Relaxed structures from a DFT study of these cases:
- AsH3 adsorbed on Si(110), with one H on each top Si atom
- the reaction Si-H* + AsH3 → Si-AsH2* + H2 on Si(110), with one H on each top Si atom
- the reaction AsH3 → AsH2* + H* (opening one of the surface's Si-Si bonds) on Si(110), with one H on each top Si atom

They can include metastable forms and reference structures, such as a clean host or a free molecule. Learned potentials proposed many of the starting structures, and made any amorphous part.

A slab (AsH27Si60), relaxed in r2SCAN+rVV10 with the first 24 atoms held:
88
Lattice="11.531 0 0 0 10.8715 0 0 0 27.5" pbc="T T F"
H 0 0.874 6
H 3.844 0.874 6
H 7.687 0.874 6
H 1.922 3.203 6
H 5.766 3.203 6
H 9.609 3.203 6
H 0 6.31 6
H 3.844 6.31 6
H 7.687 6.31 6
H 1.922 8.639 6
H 5.766 8.639 6
H 9.609 8.639 6
Si 0 0 7.214
Si 3.844 0 7.214
Si 7.687 0 7.214
Si 1.922 4.077 7.214
Si 5.766 4.077 7.214
Si 9.609 4.077 7.214
Si 0 5.436 7.214
Si 3.844 5.436 7.214
Si 7.687 5.436 7.214
Si 1.922 9.513 7.214
Si 5.766 9.513 7.214
Si 9.609 9.513 7.214
Si 0 1.359 9.129
Si 3.844 1.359 9.129
Si 7.688 1.359 9.129
Si 1.922 2.718 9.129
Si 5.765 2.717 9.127
Si 9.61 2.717 9.129
Si 0 6.796 9.129
Si 3.843 6.796 9.128
Si 7.687 6.796 9.128
Si 1.922 8.154 9.129
Si 5.766 8.154 9.129
Si 9.609 8.154 9.129
Si 0 -0.001 11.049
Si 3.844 0.001 11.049
Si 7.687 0.001 11.049
Si 1.921 4.077 11.048
Si 5.765 4.077 11.045
Si 9.609 4.077 11.048
Si 0 5.436 11.048
Si 3.843 5.435 11.046
Si 7.687 5.435 11.045
Si 1.923 9.513 11.049
Si 5.766 9.513 11.048
Si 9.609 9.513 11.049
Si 0 1.358 12.969
Si 3.846 1.362 12.969
Si 7.685 1.362 12.969
Si 1.922 2.718 12.969
Si 5.765 2.726 12.968
Si 9.609 2.717 12.969
Si 0 6.794 12.969
Si 3.844 6.791 12.967
Si 7.686 6.792 12.965
Si 1.923 8.152 12.969
Si 5.765 8.152 12.967
Si 9.608 8.152 12.969
Si 1.922 4.085 14.88
Si 5.765 4.084 14.889
Si 9.61 4.084 14.88
Si 0 5.427 14.88
Si 3.843 5.427 14.882
Si 7.688 5.426 14.877
Si 1.923 9.521 14.878
Si 5.766 9.521 14.877
Si 9.607 9.521 14.879
Si -0.001 10.862 14.88
Si 3.845 10.864 14.878
Si 7.686 10.865 14.879
H -0.001 0.864 16.093
H 3.846 0.864 16.093
H 7.685 0.865 16.094
H 1.921 3.21 16.093
H 5.767 3.186 16.082
H 9.608 3.211 16.094
H -0.001 6.302 16.093
H 3.829 6.315 16.085
H 7.706 6.321 16.076
H 1.925 8.648 16.093
H 5.766 8.644 16.089
H 9.605 8.648 16.094
H 5.872 7.165 18.149
As 6.028 5.724 18.593
H 7.446 5.974 19.067
H 5.462 6.033 19.967

A slab (AsH27Si60), relaxed in r2SCAN+rVV10 with the first 24 atoms held:
88
Lattice="11.531 0 0 0 10.8715 0 0 0 27.5" pbc="T T F"
H 0 0.874 6
H 3.844 0.874 6
H 7.687 0.874 6
H 1.922 3.203 6
H 5.766 3.203 6
H 9.609 3.203 6
H 0 6.31 6
H 3.844 6.31 6
H 7.687 6.31 6
H 1.922 8.639 6
H 5.766 8.639 6
H 9.609 8.639 6
Si 0 0 7.214
Si 3.844 0 7.214
Si 7.687 0 7.214
Si 1.922 4.077 7.214
Si 5.766 4.077 7.214
Si 9.609 4.077 7.214
Si 0 5.436 7.214
Si 3.844 5.436 7.214
Si 7.687 5.436 7.214
Si 1.922 9.513 7.214
Si 5.766 9.513 7.214
Si 9.609 9.513 7.214
Si 0 1.359 9.128
Si 3.844 1.359 9.129
Si 7.687 1.359 9.129
Si 1.922 2.718 9.128
Si 5.766 2.718 9.13
Si 9.609 2.718 9.128
Si 0 6.795 9.129
Si 3.844 6.795 9.128
Si 7.687 6.795 9.128
Si 1.922 8.154 9.129
Si 5.766 8.154 9.128
Si 9.609 8.154 9.129
Si 0 0 11.048
Si 3.844 0.002 11.049
Si 7.687 0.002 11.049
Si 1.922 4.076 11.048
Si 5.766 4.076 11.05
Si 9.61 4.076 11.048
Si 0 5.435 11.048
Si 3.843 5.435 11.045
Si 7.688 5.435 11.046
Si 1.922 9.514 11.048
Si 5.766 9.514 11.045
Si 9.609 9.514 11.048
Si 0 1.357 12.969
Si 3.845 1.36 12.971
Si 7.686 1.36 12.971
Si 1.921 2.716 12.968
Si 5.765 2.723 12.975
Si 9.609 2.717 12.968
Si 0 6.795 12.967
Si 3.843 6.794 12.962
Si 7.688 6.795 12.963
Si 1.922 8.154 12.967
Si 5.765 8.152 12.962
Si 9.609 8.155 12.967
Si 1.92 4.085 14.876
Si 5.764 4.096 14.886
Si 9.608 4.086 14.878
Si -0.001 5.428 14.878
Si 3.838 5.432 14.874
Si 7.69 5.433 14.876
Si 1.923 9.518 14.88
Si 5.767 9.517 14.872
Si 9.61 9.519 14.88
Si 0.001 10.861 14.88
Si 3.845 10.86 14.88
Si 7.688 10.861 14.88
H 0.001 0.864 16.092
H 3.849 0.86 16.095
H 7.683 0.861 16.095
H 1.924 3.213 16.091
H 5.764 3.222 16.1
H 9.606 3.214 16.092
H 0 6.301 16.091
H 3.823 6.317 16.079
H 7.704 6.317 16.082
H 1.926 8.644 16.094
H 5.769 8.634 16.08
H 9.61 8.643 16.092
H 5.708 5.966 17.967
H 4.432 7.656 18.456
As 5.838 7.216 18.817
H 5.34 6.483 20.048

A slab (AsH27Si60), relaxed in r2SCAN+rVV10 with the first 24 atoms held:
88
Lattice="11.531 0 0 0 10.8715 0 0 0 27.5" pbc="T T F"
H 0 0.874 6
H 3.844 0.874 6
H 7.687 0.874 6
H 1.922 3.203 6
H 5.766 3.203 6
H 9.609 3.203 6
H 0 6.31 6
H 3.844 6.31 6
H 7.687 6.31 6
H 1.922 8.639 6
H 5.766 8.639 6
H 9.609 8.639 6
Si 0 0 7.214
Si 3.844 0 7.214
Si 7.687 0 7.214
Si 1.922 4.077 7.214
Si 5.766 4.077 7.214
Si 9.609 4.077 7.214
Si 0 5.436 7.214
Si 3.844 5.436 7.214
Si 7.687 5.436 7.214
Si 1.922 9.513 7.214
Si 5.766 9.513 7.214
Si 9.609 9.513 7.214
Si 0 1.358 9.129
Si 3.844 1.36 9.128
Si 7.687 1.359 9.129
Si 1.921 2.717 9.128
Si 5.766 2.718 9.128
Si 9.609 2.718 9.129
Si 0 6.796 9.128
Si 3.844 6.796 9.128
Si 7.688 6.796 9.128
Si 1.922 8.154 9.129
Si 5.765 8.154 9.129
Si 9.609 8.154 9.129
Si 0.001 0 11.048
Si 3.843 0.001 11.046
Si 7.686 0 11.048
Si 1.922 4.078 11.044
Si 5.766 4.079 11.045
Si 9.61 4.077 11.047
Si 0 5.437 11.046
Si 3.844 5.436 11.045
Si 7.689 5.437 11.047
Si 1.923 9.512 11.049
Si 5.764 9.512 11.049
Si 9.608 9.515 11.048
Si 0.001 1.361 12.967
Si 3.843 1.362 12.963
Si 7.686 1.361 12.967
Si 1.922 2.721 12.963
Si 5.765 2.722 12.965
Si 9.609 2.719 12.966
Si -0.001 6.797 12.965
Si 3.844 6.785 12.97
Si 7.688 6.797 12.966
Si 1.925 8.151 12.967
Si 5.763 8.15 12.967
Si 9.609 8.157 12.967
Si 1.917 4.086 14.876
Si 5.768 4.086 14.878
Si 9.609 4.086 14.876
Si 3.842 5.425 14.889
Si 7.688 5.43 14.876
Si 11.529 5.43 14.875
Si 1.923 9.52 14.876
Si 5.765 9.52 14.875
Si 9.61 9.525 14.878
Si 0.004 10.866 14.878
Si 3.844 10.863 14.869
Si 7.686 10.864 14.877
H 0.013 0.867 16.093
H 3.844 0.865 16.082
H 7.682 0.865 16.091
H 1.893 3.195 16.077
H 5.789 3.196 16.08
H 9.609 3.214 16.09
H 3.842 6.321 16.084
H 7.69 6.304 16.09
H 11.527 6.304 16.088
H 1.927 8.653 16.093
H 5.762 8.651 16.092
H 9.61 8.651 16.091
H 3.8 2.209 18.049
As 3.844 3.639 18.551
H 4.999 3.327 19.484
H 2.826 3.339 19.636

A slab (AsH27Si60), relaxed in r2SCAN+rVV10 with the first 24 atoms held:
88
Lattice="11.531 0 0 0 10.8715 0 0 0 27.5" pbc="T T F"
H 0 0.874 6
H 3.844 0.874 6
H 7.687 0.874 6
H 1.922 3.203 6
H 5.766 3.203 6
H 9.609 3.203 6
H 0 6.31 6
H 3.844 6.31 6
H 7.687 6.31 6
H 1.922 8.639 6
H 5.766 8.639 6
H 9.609 8.639 6
Si 0 0 7.214
Si 3.844 0 7.214
Si 7.687 0 7.214
Si 1.922 4.077 7.214
Si 5.766 4.077 7.214
Si 9.609 4.077 7.214
Si 0 5.436 7.214
Si 3.844 5.436 7.214
Si 7.687 5.436 7.214
Si 1.922 9.513 7.214
Si 5.766 9.513 7.214
Si 9.609 9.513 7.214
Si 0 1.359 9.128
Si 3.844 1.359 9.129
Si 7.687 1.359 9.129
Si 1.922 2.717 9.127
Si 5.766 2.718 9.129
Si 9.609 2.718 9.128
Si 0 6.795 9.13
Si 3.844 6.796 9.128
Si 7.688 6.795 9.129
Si 1.922 8.154 9.129
Si 5.766 8.154 9.129
Si 9.609 8.153 9.129
Si 0 -0.001 11.046
Si 7.688 -0.001 11.048
Si 1.922 4.079 11.042
Si 5.766 4.078 11.048
Si 9.609 4.078 11.047
Si 0 5.437 11.05
Si 3.844 5.437 11.047
Si 7.687 5.437 11.048
Si 1.921 9.511 11.05
Si 5.766 9.513 11.048
Si 9.61 9.511 11.049
Si 3.844 10.87 11.048
Si 0 1.36 12.963
Si 3.844 1.359 12.966
Si 7.687 1.359 12.968
Si 1.923 2.717 12.957
Si 5.766 2.719 12.968
Si 9.609 2.718 12.964
Si 0.001 6.79 12.975
Si 3.844 6.797 12.968
Si 7.687 6.796 12.969
Si 1.921 8.154 12.972
Si 5.766 8.156 12.969
Si 9.61 8.152 12.971
Si 1.929 4.082 14.866
Si 5.766 4.085 14.879
Si 9.607 4.08 14.878
Si 0.002 5.417 14.886
Si 3.846 5.429 14.877
Si 7.688 5.427 14.879
Si 1.919 9.525 14.881
Si 5.764 9.524 14.879
Si 9.609 9.523 14.879
Si 3.842 10.867 14.88
Si 7.687 10.865 14.879
Si 11.529 10.868 14.876
H 3.841 0.871 16.092
H 7.689 0.868 16.092
H 11.524 0.877 16.085
H 1.95 3.189 16.064
H 5.763 3.212 16.093
H 9.597 3.199 16.085
H 0.005 6.289 16.101
H 3.838 6.3 16.092
H 7.69 6.3 16.092
H 5.764 8.649 16.092
H 1.918 8.653 16.095
H 9.613 8.653 16.094
H 11.399 3.284 17.926
H 1.297 1.673 18.212
As 1.018 3.008 18.876
H 0.089 2.364 19.889

A slab (AsH27Si60), relaxed in r2SCAN+rVV10 with the first 24 atoms held:
88
Lattice="11.531 0 0 0 10.8715 0 0 0 27.5" pbc="T T F"
H 0 0.874 6
H 3.844 0.874 6
H 7.687 0.874 6
H 1.922 3.203 6
H 5.766 3.203 6
H 9.609 3.203 6
H 0 6.31 6
H 3.844 6.31 6
H 7.687 6.31 6
H 1.922 8.639 6
H 5.766 8.639 6
H 9.609 8.639 6
Si 0 0 7.214
Si 3.844 0 7.214
Si 7.687 0 7.214
Si 1.922 4.077 7.214
Si 5.766 4.077 7.214
Si 9.609 4.077 7.214
Si 0 5.436 7.214
Si 3.844 5.436 7.214
Si 7.687 5.436 7.214
Si 1.922 9.513 7.214
Si 5.766 9.513 7.214
Si 9.609 9.513 7.214
Si 0 1.359 9.129
Si 3.844 1.359 9.129
Si 7.687 1.359 9.129
Si 1.922 2.717 9.126
Si 5.766 2.718 9.128
Si 9.609 2.718 9.129
Si 0 6.796 9.129
Si 3.844 6.796 9.128
Si 7.687 6.795 9.129
Si 1.922 8.154 9.129
Si 5.766 8.154 9.129
Si 9.609 8.154 9.129
Si 0 -0.001 11.048
Si 3.844 0 11.048
Si 7.687 0 11.049
Si 1.922 4.079 11.042
Si 5.766 4.078 11.046
Si 9.609 4.078 11.048
Si 0 5.437 11.048
Si 3.844 5.436 11.046
Si 7.687 5.437 11.048
Si 1.923 9.512 11.049
Si 5.765 9.512 11.049
Si 9.609 9.513 11.048
Si 0 1.36 12.967
Si 3.844 1.361 12.966
Si 7.686 1.36 12.967
Si 1.922 2.719 12.958
Si 5.766 2.721 12.966
Si 9.609 2.719 12.968
Si 0 6.796 12.968
Si 3.843 6.788 12.97
Si 7.687 6.795 12.969
Si 1.924 8.152 12.969
Si 5.763 8.152 12.97
Si 9.609 8.154 12.968
Si 1.918 4.083 14.869
Si 5.768 4.079 14.883
Si 9.608 4.085 14.879
Si 3.845 5.421 14.885
Si 7.686 5.427 14.88
Si 11.53 5.427 14.878
Si 1.923 9.523 14.879
Si 5.764 9.523 14.879
Si 9.609 9.523 14.878
Si 0.001 10.865 14.878
Si 3.843 10.868 14.879
Si 7.686 10.865 14.878
H 0.001 0.866 16.092
H 3.842 0.873 16.092
H 7.687 0.866 16.092
H 1.9 3.183 16.063
H 5.779 3.194 16.085
H 9.61 3.211 16.092
H 0.004 6.299 16.093
H 3.839 6.311 16.086
H 7.686 6.3 16.094
H 9.61 8.649 16.091
H 1.923 8.65 16.093
H 5.763 8.651 16.094
H 2.136 4.955 18.401
As 3.303 4.007 18.602
H 2.37 2.837 18.84
H 3.366 4.322 20.086

A slab (AsH27Si60), relaxed in r2SCAN+rVV10 with the first 24 atoms held:
88
Lattice="11.531 0 0 0 10.8715 0 0 0 27.5" pbc="T T F"
H 0 0.874 6
H 3.844 0.874 6
H 7.687 0.874 6
H 1.922 3.203 6
H 5.766 3.203 6
H 9.609 3.203 6
H 0 6.31 6
H 3.844 6.31 6
H 7.687 6.31 6
H 1.922 8.639 6
H 5.766 8.639 6
H 9.609 8.639 6
Si 0 0 7.214
Si 3.844 0 7.214
Si 7.687 0 7.214
Si 1.922 4.077 7.214
Si 5.766 4.077 7.214
Si 9.609 4.077 7.214
Si 0 5.436 7.214
Si 3.844 5.436 7.214
Si 7.687 5.436 7.214
Si 1.922 9.513 7.214
Si 5.766 9.513 7.214
Si 9.609 9.513 7.214
Si 0 1.359 9.128
Si 3.844 1.36 9.128
Si 7.687 1.36 9.129
Si 1.922 2.718 9.128
Si 5.765 2.719 9.129
Si 9.609 2.718 9.129
Si 0 6.796 9.129
Si 3.844 6.796 9.129
Si 7.687 6.795 9.128
Si 1.922 8.154 9.129
Si 5.765 8.154 9.129
Si 9.609 8.154 9.129
Si -0.001 -0.001 11.046
Si 3.844 0 11.046
Si 7.687 0 11.048
Si 1.921 4.078 11.045
Si 5.765 4.078 11.048
Si 9.609 4.078 11.048
Si 0 5.438 11.049
Si 3.842 5.437 11.049
Si 7.687 5.436 11.048
Si 1.922 9.513 11.049
Si 5.765 9.512 11.048
Si 9.608 9.513 11.048
Si 0 1.359 12.964
Si 3.843 1.36 12.963
Si 7.687 1.359 12.968
Si 1.921 2.718 12.962
Si 5.765 2.719 12.967
Si 9.609 2.718 12.967
Si 0 6.796 12.97
Si 3.842 6.796 12.97
Si 7.687 6.793 12.969
Si 1.921 8.159 12.973
Si 5.765 8.153 12.968
Si 9.608 8.154 12.969
Si 1.92 4.082 14.874
Si 5.764 4.084 14.879
Si 9.609 4.084 14.879
Si 0 5.426 14.878
Si 3.841 5.425 14.879
Si 7.687 5.426 14.88
Si 1.921 9.53 14.885
Si 5.765 9.521 14.877
Si 9.609 9.523 14.878
Si 3.847 10.868 14.875
Si 7.687 10.864 14.878
Si 11.528 10.869 14.878
H 3.858 0.878 16.082
H 7.686 0.866 16.091
H 11.519 0.879 16.085
H 1.919 3.2 16.081
H 5.762 3.209 16.092
H 9.611 3.209 16.092
H 0.003 6.298 16.093
H 3.839 6.297 16.093
H 7.686 6.3 16.093
H 5.764 8.649 16.091
H 9.61 8.65 16.092
H 1.922 8.655 16.097
H 1.856 0.354 18.072
H 3.03 2.171 18.245
H 0.876 2.243 18.501
As 2.016 1.449 19.111

A slab (AsH27Si60), relaxed in r2SCAN+rVV10 with the first 24 atoms held:
88
Lattice="11.531 0 0 0 10.8715 0 0 0 27.5" pbc="T T F"
H 0 0.874 6
H 3.844 0.874 6
H 7.687 0.874 6
H 1.922 3.203 6
H 5.766 3.203 6
H 9.609 3.203 6
H 0 6.31 6
H 3.844 6.31 6
H 7.687 6.31 6
H 1.922 8.639 6
H 5.766 8.639 6
H 9.609 8.639 6
Si 0 0 7.214
Si 3.844 0 7.214
Si 7.687 0 7.214
Si 1.922 4.077 7.214
Si 5.766 4.077 7.214
Si 9.609 4.077 7.214
Si 0 5.436 7.214
Si 3.844 5.436 7.214
Si 7.687 5.436 7.214
Si 1.922 9.513 7.214
Si 5.766 9.513 7.214
Si 9.609 9.513 7.214
Si 0 1.363 9.127
Si 3.841 1.357 9.129
Si 7.69 1.357 9.128
Si 1.923 2.72 9.129
Si 5.766 2.71 9.116
Si 9.608 2.719 9.129
Si 0 6.793 9.13
Si 3.843 6.796 9.134
Si 7.688 6.796 9.134
Si 1.919 8.155 9.129
Si 5.766 8.152 9.127
Si 9.612 8.155 9.13
Si 1.927 4.08 11.048
Si 5.765 4.075 11.02
Si 9.604 4.08 11.048
Si -0.001 5.431 11.049
Si 1.913 9.512 11.049
Si 5.766 9.513 11.043
Si 9.619 9.512 11.05
Si 3.84 10.864 11.045
Si 7.691 10.863 11.043
Si 0 0.015 11.053
Si 3.848 5.436 11.056
Si 7.683 5.436 11.057
Si 5.766 2.677 12.898
Si 3.836 1.341 12.97
Si 7.695 1.343 12.966
Si 0 1.392 12.967
Si 1.94 2.729 12.971
Si 9.591 2.729 12.971
Si 3.854 6.798 12.976
Si 7.676 6.799 12.976
Si 11.53 6.772 12.977
Si 1.915 8.139 12.96
Si 9.614 8.143 12.963
Si 5.765 8.169 12.968
H 5.768 3.582 14.09
Si 0 0.013 14.857
Si 1.969 4.078 14.894
Si 9.568 4.079 14.893
Si 0.003 5.385 14.883
Si 1.897 9.515 14.861
Si 5.765 9.524 14.889
Si 9.628 9.522 14.864
Si 3.824 10.841 14.88
Si 7.701 10.849 14.88
Si 3.73 5.645 15.027
Si 7.812 5.653 15.029
H 3.16 6.682 15.945
H 8.39 6.691 15.941
H 3.772 0.83 16.099
H 7.745 0.848 16.093
H 0.003 0.866 16.085
H 5.611 2.289 16.107
H 1.957 3.192 16.098
H 9.572 3.194 16.098
Si 5.772 5.172 16.128
H 0.002 6.265 16.092
H 5.768 8.631 16.089
H 1.858 8.678 16.097
H 9.667 8.686 16.1
H 5.772 6.186 17.227
As 5.911 3.13 17.331
H 4.438 3.187 17.706

A slab (AsH25Si60), relaxed in r2SCAN+rVV10 with the first 24 atoms held:
86
Lattice="11.531 0 0 0 10.8715 0 0 0 27.5" pbc="T T F"
H 0 0.874 6
H 3.844 0.874 6
H 7.687 0.874 6
H 1.922 3.203 6
H 5.766 3.203 6
H 9.609 3.203 6
H 0 6.31 6
H 3.844 6.31 6
H 7.687 6.31 6
H 1.922 8.639 6
H 5.766 8.639 6
H 9.609 8.639 6
Si 0 0 7.214
Si 3.844 0 7.214
Si 7.687 0 7.214
Si 1.922 4.077 7.214
Si 5.766 4.077 7.214
Si 9.609 4.077 7.214
Si 0 5.436 7.214
Si 3.844 5.436 7.214
Si 7.687 5.436 7.214
Si 1.922 9.513 7.214
Si 5.766 9.513 7.214
Si 9.609 9.513 7.214
Si 0.001 1.36 9.128
Si 3.843 1.36 9.128
Si 7.687 1.362 9.126
Si 1.922 2.72 9.136
Si 5.764 2.718 9.127
Si 9.611 2.717 9.127
Si 0.002 6.794 9.128
Si 3.842 6.794 9.128
Si 7.687 6.795 9.128
Si 1.922 8.154 9.129
Si 5.765 8.153 9.128
Si 9.61 8.153 9.128
Si 0.001 0.004 11.048
Si 3.843 0.005 11.05
Si 7.686 0.007 11.044
Si 5.764 4.073 11.048
Si 9.612 4.073 11.046
Si 0.002 5.433 11.047
Si 3.842 5.431 11.046
Si 7.689 5.428 11.042
Si 1.922 9.517 11.046
Si 5.766 9.518 11.042
Si 9.606 9.52 11.041
Si 1.922 4.07 11.07
Si 0 1.356 12.975
Si 3.846 1.354 12.98
Si 7.688 1.359 12.969
Si 1.922 2.714 13.007
Si 5.765 2.717 12.971
Si 9.611 2.718 12.969
Si 3.845 6.802 12.953
Si 7.688 6.787 12.957
Si 11.524 6.809 12.951
Si 5.773 8.148 12.951
Si 1.921 8.158 12.963
Si 9.601 8.157 12.953
Si 1.911 4.113 14.906
Si 5.76 4.091 14.877
Si 9.613 4.094 14.873
Si 3.84 5.44 14.862
Si 7.686 5.43 14.875
Si 11.527 5.453 14.86
Si 1.928 9.514 14.882
Si 5.78 9.497 14.866
Si 9.605 9.507 14.871
Si 3.864 10.838 14.877
Si 11.528 10.844 14.874
Si 7.689 10.856 14.874
H 3.9 0.823 16.098
H 11.505 0.837 16.093
H 7.683 0.852 16.092
H 5.752 3.22 16.094
H 9.613 3.222 16.089
H 3.839 6.309 16.08
H 7.688 6.308 16.084
H 11.528 6.318 16.08
H 1.922 8.634 16.09
H 5.785 8.62 16.077
H 9.602 8.629 16.081
As 1.968 2.988 17.024
H 0.457 3.045 17.176
H 2.126 4.339 17.71

A slab (AsH25Si60), relaxed in r2SCAN+rVV10 with the first 24 atoms held:
86
Lattice="11.531 0 0 0 10.8715 0 0 0 27.5" pbc="T T F"
H 0 0.874 6
H 3.844 0.874 6
H 7.687 0.874 6
H 1.922 3.203 6
H 5.766 3.203 6
H 9.609 3.203 6
H 0 6.31 6
H 3.844 6.31 6
H 7.687 6.31 6
H 1.922 8.639 6
H 5.766 8.639 6
H 9.609 8.639 6
Si 0 0 7.214
Si 3.844 0 7.214
Si 7.687 0 7.214
Si 1.922 4.077 7.214
Si 5.766 4.077 7.214
Si 9.609 4.077 7.214
Si 0 5.436 7.214
Si 3.844 5.436 7.214
Si 7.687 5.436 7.214
Si 1.922 9.513 7.214
Si 5.766 9.513 7.214
Si 9.609 9.513 7.214
Si 0.001 1.36 9.129
Si 3.842 1.36 9.128
Si 7.688 1.362 9.126
Si 1.922 2.72 9.136
Si 5.764 2.717 9.127
Si 9.611 2.718 9.127
Si 0.002 6.794 9.128
Si 3.842 6.794 9.128
Si 7.687 6.795 9.128
Si 1.922 8.154 9.129
Si 5.765 8.153 9.128
Si 9.61 8.153 9.128
Si 0.001 0.005 11.05
Si 3.843 0.004 11.048
Si 7.689 0.006 11.044
Si 5.762 4.073 11.046
Si 9.61 4.074 11.048
Si 0.002 5.431 11.046
Si 3.841 5.434 11.047
Si 7.685 5.428 11.042
Si 1.921 9.517 11.046
Si 5.768 9.52 11.041
Si 9.609 9.518 11.043
Si 1.922 4.07 11.069
Si 3.844 1.356 12.975
Si 7.687 1.359 12.969
Si 11.529 1.354 12.98
Si 1.921 2.714 13.007
Si 5.764 2.718 12.969
Si 9.61 2.717 12.971
Si 3.85 6.81 12.951
Si 7.685 6.787 12.957
Si 11.529 6.801 12.954
Si 9.602 8.147 12.951
Si 1.921 8.159 12.964
Si 5.773 8.157 12.953
Si 1.933 4.112 14.906
Si 5.761 4.094 14.873
Si 9.614 4.09 14.878
Si 0.003 5.439 14.863
Si 7.689 5.43 14.875
Si 3.847 5.453 14.86
Si 1.914 9.515 14.883
Si 5.769 9.508 14.871
Si 9.594 9.496 14.865
Si 3.846 10.845 14.875
Si 11.509 10.838 14.877
Si 7.685 10.856 14.874
H 3.87 0.839 16.092
H 11.47 0.822 16.098
H 7.693 0.852 16.091
H 5.761 3.222 16.088
H 9.622 3.22 16.094
H 0.005 6.309 16.08
H 3.846 6.317 16.081
H 7.687 6.309 16.084
H 1.919 8.635 16.091
H 5.772 8.629 16.08
H 9.59 8.621 16.077
As 1.883 2.977 17.02
H 3.391 3.077 17.187
H 1.679 4.319 17.711

A slab (AsH27Si60), relaxed in r2SCAN+rVV10 with the first 24 atoms held:
88
Lattice="11.531 0 0 0 10.8715 0 0 0 27.5" pbc="T T F"
H 0 0.874 6
H 3.844 0.874 6
H 7.687 0.874 6
H 1.922 3.203 6
H 5.766 3.203 6
H 9.609 3.203 6
H 0 6.31 6
H 3.844 6.31 6
H 7.687 6.31 6
H 1.922 8.639 6
H 5.766 8.639 6
H 9.609 8.639 6
Si 0 0 7.214
Si 3.844 0 7.214
Si 7.687 0 7.214
Si 1.922 4.077 7.214
Si 5.766 4.077 7.214
Si 9.609 4.077 7.214
Si 0 5.436 7.214
Si 3.844 5.436 7.214
Si 7.687 5.436 7.214
Si 1.922 9.513 7.214
Si 5.766 9.513 7.214
Si 9.609 9.513 7.214
Si 0 1.359 9.129
Si 3.843 1.359 9.129
Si 7.687 1.359 9.128
Si 1.921 2.717 9.129
Si 5.765 2.718 9.128
Si 9.608 2.717 9.128
Si -0.001 6.795 9.127
Si 3.844 6.795 9.128
Si 7.687 6.795 9.129
Si 1.922 8.154 9.128
Si 5.765 8.154 9.129
Si 9.609 8.154 9.129
Si 0 0.001 11.049
Si 3.842 0.002 11.049
Si 7.686 0 11.047
Si 1.921 4.076 11.049
Si 5.765 4.076 11.048
Si 9.608 4.075 11.047
Si -0.001 5.434 11.043
Si 3.844 5.434 11.045
Si 7.687 5.435 11.047
Si 1.921 9.514 11.045
Si 5.764 9.514 11.047
Si 9.608 9.514 11.048
Si 0.001 1.359 12.97
Si 3.841 1.36 12.97
Si 7.686 1.356 12.968
Si 1.92 2.723 12.974
Si 5.765 2.717 12.968
Si 9.608 2.715 12.966
Si 3.843 6.795 12.962
Si 7.686 6.795 12.966
Si 11.529 6.795 12.958
Si 1.921 8.152 12.961
Si 5.765 8.154 12.966
Si 9.608 8.154 12.965
Si 1.919 4.097 14.884
Si 5.764 4.086 14.877
Si 9.607 4.084 14.873
Si 3.846 5.433 14.875
Si 7.686 5.427 14.877
Si 11.523 5.433 14.869
Si 1.922 9.518 14.872
Si 5.764 9.518 14.879
Si 9.609 9.517 14.879
Si 0 10.859 14.88
Si 3.842 10.861 14.878
Si 7.686 10.86 14.879
H 0.002 0.858 16.095
H 3.839 0.861 16.093
H 7.687 0.863 16.091
H 1.917 3.224 16.098
H 5.761 3.215 16.092
H 9.612 3.213 16.088
H 3.859 6.316 16.081
H 7.691 6.301 16.091
H 11.504 6.319 16.072
H 1.926 8.638 16.083
H 5.761 8.643 16.09
H 9.612 8.642 16.092
H 1.831 5.856 17.985
H 0.523 7.531 18.456
As 1.944 7.13 18.801
H 1.487 6.418 20.063
